Relaxed structures: Ni(111) on TaN(001) (rock salt structure)

The metal film is strained to fit the substrate, and the learned potential PET-MAD placed it. DFT then relaxed the substrate's upper half and the film's two nearest planes, with the rest of the film rigid.

The substrate's slab alone (20 N and 20 Ta atoms), relaxed in r2SCAN+rVV10:
40
Lattice="3.1021 3.1021 0 -6.2042 9.3063 0 0 0 26.3631" pbc="T T F"
N 1.542 1.561 5.5
N -1.56 4.663 5.5
N 1.542 4.663 5.5
N -4.662 7.765 5.5
N -1.56 7.765 5.5
Ta -0.009 3.111 5.83
Ta 3.093 3.111 5.83
Ta -3.111 6.213 5.83
Ta -0.009 6.213 5.83
Ta -3.111 9.315 5.83
N 0 0 7.877
Ta 1.551 1.551 7.877
N 0 3.102 7.877
Ta -1.551 4.653 7.877
Ta 1.551 4.653 7.877
N -3.102 6.204 7.877
N 0 6.204 7.877
Ta -4.653 7.755 7.877
Ta -1.551 7.755 7.877
N -3.102 9.306 7.877
N -1.624 4.486 10.048
N -1.458 7.945 10.047
N -4.465 10.985 10.048
N 1.415 4.601 10.05
N -4.712 7.677 10.057
Ta 0.103 0.144 10.153
Ta -0.019 2.961 10.171
Ta -0.171 6.174 10.167
Ta -2.949 6.277 10.151
Ta -3.183 9.254 10.169
Ta 1.525 1.528 12.133
Ta -1.532 4.623 12.127
Ta 1.522 4.658 12.13
Ta -4.63 7.769 12.131
Ta -1.584 7.753 12.132
N 3.077 3.082 12.429
N -3.112 6.176 12.431
N 0.001 3.077 12.473
N -0.023 6.214 12.458
N -3.092 9.332 12.459

The substrate's slab alone (20 N and 20 Ta atoms), relaxed in r2SCAN+rVV10:
40
Lattice="3.1021 3.1021 0 -6.2042 9.3063 0 0 0 26.3631" pbc="T T F"
N 1.542 1.561 5.5
N -1.56 4.663 5.5
N 1.542 4.663 5.5
N -4.662 7.765 5.5
N -1.56 7.765 5.5
Ta -0.009 3.111 5.83
Ta 3.093 3.111 5.83
Ta -3.111 6.213 5.83
Ta -0.009 6.213 5.83
Ta -3.111 9.315 5.83
N 0 0 7.877
Ta 1.551 1.551 7.877
N 0 3.102 7.877
Ta -1.551 4.653 7.877
Ta 1.551 4.653 7.877
N -3.102 6.204 7.877
N 0 6.204 7.877
Ta -4.653 7.755 7.877
Ta -1.551 7.755 7.877
N -3.102 9.306 7.877
N 1.54 1.546 10.062
N -1.562 4.648 10.062
N 1.54 4.648 10.062
N -4.664 7.75 10.062
N -1.562 7.75 10.062
Ta -0.01 3.098 10.215
Ta 3.092 3.098 10.215
Ta -3.112 6.2 10.215
Ta -0.01 6.2 10.215
Ta -3.112 9.302 10.215
Ta 1.556 1.556 12.17
Ta -1.546 4.659 12.17
Ta 1.556 4.658 12.17
Ta -4.649 7.761 12.17
Ta -1.546 7.761 12.17
N 0.006 0.005 12.515
N 0.006 3.107 12.515
N -3.096 6.21 12.515
N 0.006 6.21 12.515
N -3.096 9.312 12.515

The strained film alone (36 Ni atoms), relaxed in r2SCAN+rVV10:
36
Lattice="3.1021 3.1021 0 -6.2042 9.3063 0 0 0 26.3631" pbc="T T F"
Ni 1.1 1.352 14.75
Ni -0.623 3.075 14.75
Ni 1.79 3.764 14.75
Ni -2.346 4.798 14.75
Ni 0.066 5.488 14.75
Ni -4.07 6.522 14.75
Ni -1.657 7.211 14.75
Ni -3.38 8.935 14.75
Ni -2.691 11.347 14.75
Ni -0.299 1.677 16.716
Ni 2.114 2.367 16.716
Ni -2.022 3.401 16.716
Ni 0.39 4.09 16.716
Ni -1.333 5.813 16.716
Ni -3.056 7.537 16.716
Ni -0.644 8.226 16.716
Ni -4.78 9.26 16.716
Ni -2.367 9.95 16.716
Ni 0.025 0.281 18.691
Ni 0.714 2.694 18.691
Ni -1.01 4.417 18.691
Ni 1.403 5.106 18.691
Ni -2.733 6.141 18.691
Ni -0.32 6.83 18.691
Ni -4.456 7.864 18.691
Ni -2.043 8.553 18.691
Ni -3.767 10.277 18.691
Ni 1.059 1.315 20.692
Ni -0.665 3.038 20.692
Ni 1.748 3.728 20.692
Ni -2.388 4.762 20.692
Ni 0.025 5.451 20.692
Ni -4.112 6.485 20.692
Ni -1.699 7.174 20.692
Ni -3.422 8.898 20.692
Ni -2.733 11.311 20.692
